Relaxed surfaces of La6Nd4Ir23 (C2/m)

Miller indices refer to the conventional cell with roughly a = 48.9 Å, b = 5.5 Å, c = 9.4 Å, beta = 101.1°. A slab's termination, or an adsorbate's site, needn't be the most stable one. Unless it was free, the lattice is the bulk crystal's, which may come from another functional.

A (201) slab (46 Ir, 12 La and 8 Nd atoms), relaxed in RPBE with the first 30 atoms held:
66
Lattice="5.5147 0 0 2.7574 28.204 0 0 0 24.3386" pbc="T T F"
Ir 5.515 12.598 10.372
Ir 5.515 9.843 10.628
Nd 2.757 19.501 10.728
Ir 5.515 7.136 10.837
Ir 4.191 27.727 10.935
Ir 6.838 27.727 10.935
Ir 5.515 4.419 11.111
Nd 2.757 14.03 11.2
Ir 5.515 1.723 11.276
Ir 4.148 22.294 11.46
Ir 6.881 22.294 11.46
Nd 2.757 8.544 11.665
Ir 4.14 16.838 11.931
Ir 6.89 16.838 11.931
Nd 2.757 2.803 11.973
Ir 1.382 11.366 12.408
Ir 4.133 11.366 12.408
Nd 5.515 25.401 12.366
Nd 5.515 19.66 12.674
Ir 1.391 5.91 12.879
Ir 4.124 5.91 12.879
Nd 5.515 14.174 13.139
Ir 2.757 26.481 13.062
Ir 2.757 23.785 13.228
Ir 1.434 0.477 13.403
Ir 4.081 0.477 13.403
Ir 2.757 21.068 13.501
Nd 5.515 8.703 13.61
Ir 2.757 18.361 13.711
Ir 2.757 15.606 13.966
Ir 4.13 19.239 8.072
Ir 6.899 19.239 8.072
La 5.515 0.364 8.292
La 2.757 21.904 8.392
La 2.757 16.717 8.81
Ir 2.757 0.774 9.041
Ir 1.409 8.382 8.974
Ir 4.106 8.382 8.974
Ir 1.353 2.94 9.303
Ir 4.161 2.94 9.303
La 2.757 10.975 9.262
Ir 5.515 26.133 9.31
La 2.757 5.632 9.64
Ir 5.515 20.857 9.641
Ir 5.515 23.598 9.563
Ir 5.515 17.944 9.941
Ir 5.515 15.187 10.272
La 2.757 25.008 10.264
La 5.515 3.197 14.074
Ir 2.757 13.017 14.067
Ir 2.757 10.26 14.397
Ir 2.757 7.347 14.698
La 5.515 22.572 14.698
Ir 2.757 4.606 14.776
Ir 2.757 2.071 15.028
Ir 4.111 25.264 15.036
Ir 6.919 25.264 15.036
La 5.515 17.23 15.076
Ir 5.515 27.43 15.298
Ir 4.166 19.822 15.364
Ir 6.863 19.822 15.364
La 5.515 11.487 15.529
La 5.515 6.3 15.946
La 2.757 27.84 16.047
Ir 1.373 8.965 16.267
Ir 4.142 8.965 16.267

A (201) slab with N added as an adsorbate (46 Ir, 12 La, 1 N and 8 Nd atoms), relaxed in RPBE with the first 41 atoms held:
67
Lattice="5.5147 0 0 2.7574 28.204 0 0 0 24.3386" pbc="T T F"
Ir 4.13 19.239 6.822
Ir 6.9 19.239 6.822
La 5.515 0.364 7.042
La 2.757 21.904 7.142
La 2.757 16.717 7.56
Ir 1.409 8.382 7.724
Ir 4.106 8.382 7.724
Ir 2.757 0.774 7.791
La 2.757 10.975 8.012
Ir 1.353 2.94 8.053
Ir 4.161 2.94 8.053
Ir 5.515 26.133 8.06
Ir 5.515 23.598 8.313
La 2.757 5.632 8.39
Ir 5.515 20.857 8.391
Ir 5.515 17.944 8.691
Ir 5.515 15.187 9.022
La 2.757 25.008 9.014
Ir 5.515 12.598 9.122
Ir 5.515 9.843 9.378
Nd 2.757 19.501 9.478
Ir 5.515 7.136 9.587
Ir 4.191 27.727 9.685
Ir 6.838 27.727 9.685
Ir 5.515 4.419 9.861
Ir 5.515 1.723 10.026
Nd 2.757 14.03 9.95
Ir 4.148 22.294 10.21
Ir 6.881 22.294 10.21
Nd 2.757 8.544 10.415
Nd 2.757 2.803 10.723
Ir 4.14 16.838 10.681
Ir 6.89 16.838 10.681
Nd 5.515 25.401 11.116
Ir 1.382 11.366 11.158
Ir 4.133 11.366 11.158
Nd 5.515 19.66 11.424
Ir 1.391 5.91 11.629
Ir 4.124 5.91 11.629
Ir 2.757 26.481 11.812
Nd 5.515 14.174 11.889
Ir 2.759 23.796 11.974
Ir 1.385 0.52 12.157
Ir 4.133 0.521 12.156
Ir 2.757 21.146 12.223
Nd 5.516 8.7 12.287
Ir 2.758 18.208 12.494
Ir 2.756 15.505 12.619
La 5.515 3.243 12.834
Ir 2.757 12.952 12.826
Ir 2.76 10.212 13.124
Ir 2.759 7.349 13.428
La 5.515 22.6 13.398
Ir 2.754 4.599 13.52
Ir 2.759 2.064 13.76
Ir 4.115 25.265 13.787
Ir 6.915 25.264 13.788
La 5.518 17.056 13.857
Ir 5.516 27.443 14.015
Ir 4.04 19.765 14.136
Ir 6.989 19.765 14.136
La 5.517 11.461 14.281
La 5.517 6.335 14.705
La 2.759 27.804 14.807
Ir 1.368 8.955 15.004
Ir 4.149 8.951 15.003
N 5.514 19.151 15.156

A (201) slab with N added as an adsorbate (46 Ir, 12 La, 1 N and 8 Nd atoms), relaxed in RPBE with the first 41 atoms held:
67
Lattice="5.5147 0 0 2.7574 28.204 0 0 0 24.3386" pbc="T T F"
Ir 4.13 19.239 6.822
Ir 6.899 19.239 6.822
La 5.515 0.364 7.042
La 2.757 21.904 7.142
La 2.757 16.717 7.56
Ir 1.409 8.382 7.724
Ir 4.106 8.382 7.724
Ir 2.757 0.774 7.791
La 2.757 10.975 8.012
Ir 1.353 2.94 8.053
Ir 4.161 2.94 8.053
Ir 5.515 26.133 8.06
Ir 5.515 23.598 8.313
La 2.757 5.632 8.39
Ir 5.515 20.857 8.391
Ir 5.515 17.944 8.691
Ir 5.515 15.187 9.022
La 2.757 25.008 9.014
Ir 5.515 12.598 9.122
Ir 5.515 9.843 9.378
Nd 2.757 19.501 9.478
Ir 5.515 7.136 9.587
Ir 4.191 27.727 9.685
Ir 6.838 27.727 9.685
Ir 5.515 4.419 9.861
Ir 5.515 1.723 10.026
Nd 2.757 14.03 9.95
Ir 4.148 22.294 10.21
Ir 6.881 22.294 10.21
Nd 2.757 8.544 10.415
Nd 2.757 2.803 10.723
Ir 4.14 16.838 10.681
Ir 6.89 16.838 10.681
Nd 5.515 25.401 11.116
Ir 1.382 11.366 11.158
Ir 4.133 11.366 11.158
Nd 5.515 19.66 11.424
Ir 1.391 5.91 11.629
Ir 4.124 5.91 11.629
Ir 2.757 26.481 11.812
Nd 5.515 14.174 11.889
Ir 2.759 23.795 11.98
Ir 1.384 0.52 12.157
Ir 4.132 0.521 12.156
Ir 2.751 21.132 12.204
Nd 5.519 8.683 12.292
Ir 2.767 18.242 12.479
Ir 2.687 15.649 12.694
La 5.515 3.238 12.831
Ir 2.674 12.82 12.948
Ir 2.756 10.198 13.14
Ir 2.755 7.324 13.436
Ir 2.756 4.582 13.518
La 5.51 22.585 13.457
N 1.794 14.318 13.726
Ir 2.759 2.049 13.767
La 5.499 17.251 13.842
Ir 4.116 25.264 13.789
Ir 6.913 25.261 13.789
Ir 6.871 19.823 14.05
Ir 5.517 27.441 14.016
Ir 4.154 19.813 14.054
La 5.474 11.421 14.31
La 5.512 6.308 14.708
La 2.758 27.802 14.805
Ir 1.361 8.921 15.008
Ir 4.142 8.924 15.01

A (201) slab with O added as an adsorbate (46 Ir, 12 La, 8 Nd and 1 O atoms), relaxed in RPBE with the first 41 atoms held:
67
Lattice="5.5147 0 0 2.7574 28.204 0 0 0 24.3386" pbc="T T F"
Ir 4.13 19.239 6.822
Ir 6.9 19.239 6.822
La 5.515 0.364 7.042
La 2.757 21.904 7.142
La 2.757 16.717 7.56
Ir 1.409 8.382 7.724
Ir 4.106 8.382 7.724
Ir 2.757 0.774 7.791
La 2.757 10.975 8.012
Ir 1.353 2.94 8.053
Ir 4.161 2.94 8.053
Ir 5.515 26.133 8.06
Ir 5.515 23.598 8.313
La 2.757 5.632 8.39
Ir 5.515 20.857 8.391
Ir 5.515 17.944 8.691
Ir 5.515 15.187 9.022
La 2.757 25.008 9.014
Ir 5.515 12.598 9.122
Ir 5.515 9.843 9.378
Nd 2.757 19.501 9.478
Ir 5.515 7.136 9.587
Ir 4.191 27.727 9.685
Ir 6.838 27.727 9.685
Ir 5.515 4.419 9.861
Ir 5.515 1.723 10.026
Nd 2.757 14.03 9.95
Ir 4.148 22.294 10.21
Ir 6.881 22.294 10.21
Nd 2.757 8.544 10.415
Nd 2.757 2.803 10.723
Ir 4.14 16.838 10.681
Ir 6.89 16.838 10.681
Nd 5.515 25.401 11.116
Ir 1.382 11.366 11.158
Ir 4.133 11.366 11.158
Nd 5.515 19.66 11.424
Ir 1.391 5.91 11.629
Ir 4.124 5.91 11.629
Ir 2.757 26.481 11.812
Nd 5.515 14.174 11.889
Ir 2.759 23.781 11.987
Ir 1.388 0.514 12.157
Ir 4.127 0.515 12.157
Ir 2.755 21.115 12.204
Nd 5.515 8.753 12.328
Ir 2.761 18.208 12.479
Ir 2.755 15.501 12.615
La 5.514 3.208 12.829
Ir 2.757 12.947 12.827
Ir 2.758 10.233 13.14
La 5.514 22.571 13.448
Ir 2.755 4.579 13.513
Ir 2.759 7.289 13.504
Ir 2.757 2.046 13.774
La 5.523 17.211 13.822
Ir 4.116 25.256 13.785
Ir 6.912 25.255 13.784
Ir 4.154 19.789 14.05
Ir 6.875 19.789 14.05
Ir 5.515 27.433 14.019
La 5.514 11.606 14.371
La 5.519 6.287 14.609
La 2.758 27.791 14.808
Ir 1.487 9.024 15.074
Ir 4.029 9.022 15.073
O 5.515 10.016 16.047

A (201) slab with O added as an adsorbate (46 Ir, 12 La, 8 Nd and 1 O atoms), relaxed in RPBE with the first 41 atoms held:
67
Lattice="5.5147 0 0 2.7574 28.204 0 0 0 24.3386" pbc="T T F"
Ir 4.13 19.239 6.822
Ir 6.899 19.239 6.822
La 5.515 0.364 7.042
La 2.757 21.904 7.142
La 2.757 16.717 7.56
Ir 1.409 8.382 7.724
Ir 4.106 8.382 7.724
Ir 2.757 0.774 7.791
La 2.757 10.975 8.012
Ir 1.353 2.94 8.053
Ir 4.161 2.94 8.053
Ir 5.515 26.133 8.06
Ir 5.515 23.598 8.313
La 2.757 5.632 8.39
Ir 5.515 20.857 8.391
Ir 5.515 17.944 8.691
Ir 5.515 15.187 9.022
La 2.757 25.008 9.014
Ir 5.515 12.598 9.122
Ir 5.515 9.843 9.378
Nd 2.757 19.501 9.478
Ir 5.515 7.136 9.587
Ir 4.191 27.727 9.685
Ir 6.838 27.727 9.685
Ir 5.515 4.419 9.861
Ir 5.515 1.723 10.026
Nd 2.757 14.03 9.95
Ir 4.148 22.294 10.21
Ir 6.881 22.294 10.21
Nd 2.757 8.544 10.415
Nd 2.757 2.803 10.723
Ir 4.14 16.838 10.681
Ir 6.89 16.838 10.681
Nd 5.515 25.401 11.116
Ir 1.382 11.366 11.158
Ir 4.133 11.366 11.158
Nd 5.515 19.66 11.424
Ir 1.391 5.91 11.629
Ir 4.124 5.91 11.629
Ir 2.757 26.481 11.812
Nd 5.515 14.174 11.889
Ir 2.761 23.772 11.99
Ir 1.385 0.521 12.159
Ir 4.13 0.521 12.159
Ir 2.756 21.109 12.219
Nd 5.515 8.804 12.349
Ir 2.751 18.175 12.515
Ir 2.753 15.5 12.555
La 5.514 3.234 12.831
Ir 2.757 12.945 12.773
Ir 2.763 10.267 13.182
Ir 2.755 4.6 13.518
Ir 2.769 7.332 13.452
La 5.521 22.578 13.457
Ir 2.759 2.066 13.764
La 5.478 16.944 13.834
Ir 4.114 25.258 13.784
Ir 6.915 25.256 13.787
Ir 4.201 19.749 14.036
Ir 6.851 19.759 14.032
Ir 5.517 27.432 14.009
O 5.491 14.11 14.238
La 5.506 11.91 14.396
La 5.549 6.319 14.697
La 2.76 27.806 14.801
Ir 1.321 8.936 14.993
Ir 4.166 8.946 14.997

A (201) slab (46 Ir, 12 La and 8 Nd atoms), relaxed in RPBE with the first 41 atoms held:
66
Lattice="5.5147 0 0 2.7574 28.204 0 0 0 24.3386" pbc="T T F"
Ir 4.13 19.239 6.822
Ir 6.9 19.239 6.822
La 5.515 0.364 7.042
La 2.757 21.904 7.142
La 2.757 16.717 7.56
Ir 1.409 8.382 7.724
Ir 4.106 8.382 7.724
Ir 2.757 0.774 7.791
La 2.757 10.975 8.012
Ir 1.353 2.94 8.053
Ir 4.161 2.94 8.053
Ir 5.515 26.133 8.06
Ir 5.515 23.598 8.313
La 2.757 5.632 8.39
Ir 5.515 20.857 8.391
Ir 5.515 17.944 8.691
Ir 5.515 15.187 9.022
La 2.757 25.008 9.014
Ir 5.515 12.598 9.122
Ir 5.515 9.843 9.378
Nd 2.757 19.501 9.478
Ir 5.515 7.136 9.587
Ir 4.191 27.727 9.685
Ir 6.838 27.727 9.685
Ir 5.515 4.419 9.861
Ir 5.515 1.723 10.026
Nd 2.757 14.03 9.95
Ir 4.148 22.294 10.21
Ir 6.881 22.294 10.21
Nd 2.757 8.544 10.415
Nd 2.757 2.803 10.723
Ir 4.14 16.838 10.681
Ir 6.89 16.838 10.681
Nd 5.515 25.401 11.116
Ir 1.382 11.366 11.158
Ir 4.133 11.366 11.158
Nd 5.515 19.66 11.424
Ir 1.391 5.91 11.629
Ir 4.124 5.91 11.629
Ir 2.757 26.481 11.812
Nd 5.515 14.174 11.889
Ir 2.759 23.781 11.987
Ir 1.385 0.519 12.157
Ir 4.13 0.52 12.157
Ir 2.755 21.113 12.202
Nd 5.516 8.703 12.283
Ir 2.76 18.211 12.473
Ir 2.756 15.501 12.609
La 5.514 3.235 12.833
Ir 2.756 12.953 12.82
Ir 2.76 10.208 13.118
Ir 2.758 7.347 13.425
Ir 2.754 4.598 13.519
La 5.516 22.575 13.451
Ir 2.758 2.064 13.763
La 5.522 17.212 13.82
Ir 4.115 25.26 13.785
Ir 6.913 25.258 13.786
Ir 4.157 19.79 14.048
Ir 6.874 19.789 14.05
Ir 5.516 27.438 14.012
La 5.515 11.453 14.286
La 5.518 6.323 14.685
La 2.758 27.801 14.803
Ir 1.365 8.953 15.001
Ir 4.15 8.951 15
